Relaxed structures: P6/mmm LaCu2(10-10) on P42/mnm ZnSb2O6(101)

6 cells of LaCu2(10-10) on 2 of ZnSb2O6(101), with [2-42-3] along [010]; the film is strained by −0.6% and −1.2% in the plane and +1.1% along its normal. The learned potential PET-MAD placed the film on the substrate, for up to three pairs of terminations. DFT then relaxed up to 6 Å on each side of the interface, with the rest of the substrate held and the rest of the film rigid, and the same atoms of each slab alone.

The interface (48 Cu, 24 La, 120 O, 40 Sb and 20 Zn atoms), relaxed in r2SCAN+rVV10:
252
Lattice="-9.3351 0 0 -4.6675 -10.4047 0 0 0 48" pbc="T T F"
O -9.878 -10.145 6.56
O -5.21 -10.145 6.56
O -8.227 -6.68 6.719
O -3.559 -6.68 6.719
Zn -9.175 -8.329 6.964
Zn -4.508 -8.329 6.964
O -10.195 -2.47 7.911
O -5.527 -2.47 7.911
O -10.724 -7.707 8.129
O -6.056 -7.707 8.129
Sb -9.416 -0.681 8.134
Sb -4.749 -0.681 8.134
Sb -11.873 -5.995 8.171
Sb -7.205 -5.995 8.171
O -7.944 -4.211 8.176
O -3.276 -4.211 8.176
O -12.859 -9.495 8.308
O -8.192 -9.495 8.308
O -10.278 -5.274 9.154
O -5.611 -5.274 9.154
Sb -9.342 -3.51 9.383
Sb -4.675 -3.51 9.383
O -8.376 -1.728 9.5
O -3.709 -1.728 9.5
O -5.969 -0.028 9.492
O -1.301 -0.028 9.492
Sb -11.618 -8.724 9.591
Sb -6.951 -8.724 9.591
O -7.935 -6.987 9.695
O -3.268 -6.987 9.695
O -10.257 -8.084 10.844
O -5.59 -8.084 10.844
O -6.06 -2.953 10.754
O -1.392 -2.953 10.754
Zn -9.348 -6.224 10.922
Zn -4.681 -6.224 10.922
O -8.414 -4.413 10.944
O -3.747 -4.413 10.944
Zn -7.016 -1.116 10.898
Zn -2.348 -1.116 10.898
O -12.582 -9.649 11.048
O -7.915 -9.649 11.048
O -10.792 -5.626 12.179
O -6.125 -5.626 12.179
O -5.561 -0.433 12.203
O -0.894 -0.433 12.203
Sb -9.335 -9.044 12.286
Sb -4.668 -9.044 12.286
Sb -7.001 -3.841 12.286
Sb -2.334 -3.841 12.286
O -8.405 -7.303 12.453
O -3.737 -7.303 12.453
O -7.931 -2.1 12.453
O -3.264 -2.1 12.453
O -10.739 -8.369 13.518
O -6.071 -8.369 13.518
O -10.265 -3.166 13.518
O -5.598 -3.166 13.518
Sb -11.669 -6.628 13.684
Sb -7.001 -6.628 13.684
Sb -9.335 -1.425 13.684
Sb -4.668 -1.425 13.684
O -13.118 -10.04 13.776
O -8.45 -10.04 13.776
O -7.886 -4.838 13.776
O -3.218 -4.838 13.776
O -10.265 -6.043 14.962
O -5.598 -6.043 14.962
O -6.071 -0.841 14.962
O -1.404 -0.841 14.962
Zn -11.669 -9.39 15.071
Zn -7.001 -9.39 15.071
Zn -9.335 -4.188 15.071
Zn -4.667 -4.188 15.071
O -12.599 -7.534 15.18
O -7.931 -7.534 15.18
O -8.405 -2.332 15.18
O -3.738 -2.332 15.18
O -10.22 -8.74 16.366
O -5.552 -8.74 16.366
O -10.784 -3.538 16.366
O -6.117 -3.538 16.366
Sb -9.335 -6.95 16.457
Sb -4.668 -6.95 16.457
Sb -7.001 -1.748 16.457
Sb -2.334 -1.748 16.457
O -8.405 -5.209 16.624
O -3.737 -5.209 16.624
O -7.931 -0.007 16.624
O -3.264 -0.007 16.624
O -10.739 -6.275 17.689
O -6.071 -6.275 17.689
O -5.598 -1.073 17.689
O -0.93 -1.073 17.689
Sb -9.335 -9.736 17.856
Sb -4.668 -9.736 17.856
O -8.45 -7.946 17.947
O -3.783 -7.946 17.947
Sb -7.001 -4.534 17.856
Sb -2.334 -4.534 17.856
O -7.886 -2.744 17.947
O -3.218 -2.744 17.947
O -10.739 -9.152 19.133
O -6.071 -9.152 19.133
O -10.265 -3.95 19.133
O -5.598 -3.95 19.133
Zn -11.669 -7.296 19.242
Zn -7.001 -7.296 19.242
Zn -9.335 -2.094 19.242
Zn -4.668 -2.094 19.242
O -7.931 -5.441 19.352
O -3.264 -5.441 19.352
O -8.405 -0.238 19.352
O -3.737 -0.238 19.352
O -10.22 -6.646 20.538
O -5.552 -6.646 20.538
O -6.117 -1.444 20.538
O -1.449 -1.444 20.538
Sb -11.669 -10.059 20.629
Sb -7.001 -10.059 20.629
Sb -9.335 -4.856 20.629
Sb -4.668 -4.856 20.629
O -12.599 -8.318 20.796
O -7.931 -8.318 20.796
O -8.405 -3.115 20.796
O -3.738 -3.115 20.796
O -10.265 -9.383 21.861
O -5.598 -9.383 21.861
O -10.739 -4.181 21.861
O -6.071 -4.181 21.861
Sb -9.33 -7.638 22.008
Sb -4.671 -7.64 22.013
Sb -7.012 -2.438 22.023
Sb -2.327 -2.436 22.017
O -8.433 -5.858 22.105
O -3.779 -5.857 22.113
O -7.899 -0.652 22.119
O -3.225 -0.658 22.102
O -10.717 -7.008 23.299
O -6.036 -7.059 23.36
Zn -11.628 -5.165 23.448
Zn -6.955 -5.196 23.435
O -5.654 -1.86 23.36
O -0.957 -1.852 23.368
Zn -4.702 -0.016 23.393
Zn -4.72 -10.403 23.472
O -13.076 -8.588 23.47
O -8.399 -8.591 23.468
O -7.963 -3.385 23.478
O -3.284 -3.387 23.455
O -10.765 -9.675 24.736
Sb -11.716 -7.92 24.721
Sb -7.063 -7.995 24.77
O -8.051 -6.263 24.844
Sb -4.596 -2.751 24.776
Sb -9.263 -2.744 24.819
O -3.646 -1.031 24.824
O -6.144 -9.75 24.91
O -3.421 -6.233 24.854
O -10.272 -4.488 24.949
O -5.582 -4.492 24.879
O -8.265 -1.026 24.937
O -10.55 -7.161 26.107
O -12.685 -8.766 26.217
O -5.959 -7.187 26.233
O -8.247 -3.725 26.197
O -3.524 -3.711 26.155
O -1.096 -1.919 26.233
O -8.094 -8.82 26.295
Sb -9.204 -5.62 26.298
Sb -4.577 -5.566 26.298
O -5.707 -2.039 26.259
Sb -6.981 -0.206 26.267
Sb -2.561 -0.283 26.39
Zn -6.774 -3.268 27.32
Zn -2.109 -3.232 27.279
Cu -4.727 -8.273 27.577
Cu -7.288 -7.553 27.792
O -5.774 -9.948 27.888
Cu -11.44 -7.522 27.86
Cu -9.242 -0.942 27.918
Cu -9.656 -9.389 28.094
Cu -4.191 -1.449 28.105
O -7.79 -1.911 28.419
O -10.481 -3.88 28.8
Cu -9.353 -6.581 28.932
O -6.706 -4.373 28.937
Cu -6.459 -0.643 29.276
Cu -2.042 -1.903 29.398
Cu -3.798 -7.235 29.482
Cu -5.154 -3.229 29.474
Cu -8.117 -8.549 29.723
La -8.522 -3.147 30.101
La -5.337 -9.73 30.234
La -6.473 -6.124 30.335
La -2.582 -4.691 30.358
La -10.79 -8.326 30.782
La -4.178 -0.973 31.028
Cu -9.277 -5.821 31.664
Cu -7.119 -0.514 31.733
Cu -1.556 -2.006 31.811
Cu -3.973 -7.17 31.885
Cu -5.443 -3.671 31.897
Cu -7.857 -8.765 32.03
Cu -7.467 -4.628 32.984
Cu -9.009 -1.173 33.048
Cu -5.845 -8.058 33.096
Cu -11.313 -6.3 33.08
Cu -3.423 -3.013 33.103
Cu -9.868 -9.79 33.21
La -12.489 -8.953 34.359
La -8.599 -7.219 34.359
La -4.709 -5.485 34.359
La -10.155 -3.751 34.359
La -6.265 -2.017 34.359
La -2.376 -0.282 34.359
Cu -9.768 -9.822 35.605
Cu -5.879 -8.088 35.605
Cu -11.324 -6.353 35.605
Cu -7.435 -4.619 35.605
Cu -3.545 -2.885 35.605
Cu -8.991 -1.151 35.605
Cu -7.823 -8.954 36.865
Cu -3.933 -7.219 36.865
Cu -9.379 -5.485 36.865
Cu -5.489 -3.751 36.865
Cu -1.6 -2.017 36.865
Cu -7.045 -0.283 36.865
La -5.103 -9.824 38.071
La -10.549 -8.09 38.071
La -6.659 -6.356 38.071
La -2.77 -4.622 38.071
La -8.215 -2.888 38.071
La -4.325 -1.154 38.071
Cu -7.822 -8.956 39.356
Cu -3.932 -7.221 39.356
Cu -9.378 -5.487 39.356
Cu -5.488 -3.753 39.356
Cu -1.599 -2.019 39.356
Cu -7.044 -0.285 39.356
Cu -9.766 -9.826 40.655
Cu -5.877 -8.092 40.655
Cu -11.322 -6.358 40.655
Cu -7.433 -4.623 40.655
Cu -3.543 -2.889 40.655
Cu -8.988 -1.155 40.655
La -12.491 -8.959 41.594
La -8.601 -7.225 41.594
La -4.712 -5.491 41.594
La -10.157 -3.757 41.594
La -6.268 -2.023 41.594
La -2.378 -0.289 41.594

The strained slab of P6/mmm LaCu2(10-10) alone (48 Cu and 24 La atoms), relaxed in r2SCAN+rVV10:
72
Lattice="-9.3351 0 0 -4.6675 -10.4047 0 0 0 26.88" pbc="T T F"
Cu -3.771 -2.142 6.707
Cu -9.616 -10.335 6.827
Cu -9.343 -0.293 6.833
Cu -2.506 -0.061 6.789
Cu -5.853 -8.473 6.973
Cu -10.658 -8.112 6.955
Cu -8.212 -8.56 7.846
Cu -1.578 -1.984 7.823
Cu -11.828 -10.219 7.901
Cu -3.654 -7.889 7.857
Cu -9.339 -6.232 7.905
Cu -5.306 -3.594 7.864
La -2.69 -4.803 8.679
La -8.126 -2.789 8.806
La -6.591 -6.334 9.096
La -4.217 -1.208 9.296
La -5.251 -9.898 9.398
La -10.56 -8.122 9.655
Cu -9.419 -5.225 10.198
Cu -1.428 -2.454 10.241
Cu -3.983 -7.127 10.31
Cu -5.439 -3.851 10.293
Cu -7.836 -8.886 10.415
Cu -7.029 -0.429 10.364
Cu -7.443 -4.564 11.544
Cu -3.427 -3.136 11.544
Cu -5.878 -8.012 11.638
Cu -11.412 -6.078 11.56
Cu -8.945 -1.373 11.576
Cu -9.725 -9.967 11.698
La -12.472 -8.996 12.872
La -8.583 -7.262 12.872
La -4.693 -5.528 12.872
La -10.139 -3.794 12.872
La -6.249 -2.06 12.872
La -2.359 -0.326 12.872
Cu -9.752 -9.865 14.118
Cu -5.862 -8.131 14.118
Cu -11.308 -6.397 14.118
Cu -7.418 -4.663 14.118
Cu -3.529 -2.929 14.118
Cu -8.974 -1.194 14.118
Cu -7.807 -8.997 15.378
Cu -3.917 -7.263 15.378
Cu -9.363 -5.529 15.378
Cu -5.473 -3.795 15.378
Cu -1.583 -2.061 15.378
Cu -7.029 -0.326 15.378
La -5.087 -9.868 16.585
La -10.532 -8.134 16.585
La -6.643 -6.4 16.585
La -2.753 -4.665 16.585
La -8.199 -2.931 16.585
La -4.309 -1.197 16.585
Cu -7.806 -8.999 17.87
Cu -3.916 -7.265 17.87
Cu -9.361 -5.531 17.87
Cu -5.472 -3.797 17.87
Cu -1.582 -2.062 17.87
Cu -7.027 -0.328 17.87
Cu -9.75 -9.869 19.169
Cu -5.86 -8.135 19.169
Cu -11.306 -6.401 19.169
Cu -7.416 -4.667 19.169
Cu -3.526 -2.933 19.169
Cu -8.972 -1.199 19.169
La -12.475 -9.003 20.108
La -8.585 -7.269 20.108
La -4.696 -5.534 20.108
La -10.141 -3.8 20.108
La -6.251 -2.066 20.108
La -2.362 -0.332 20.108
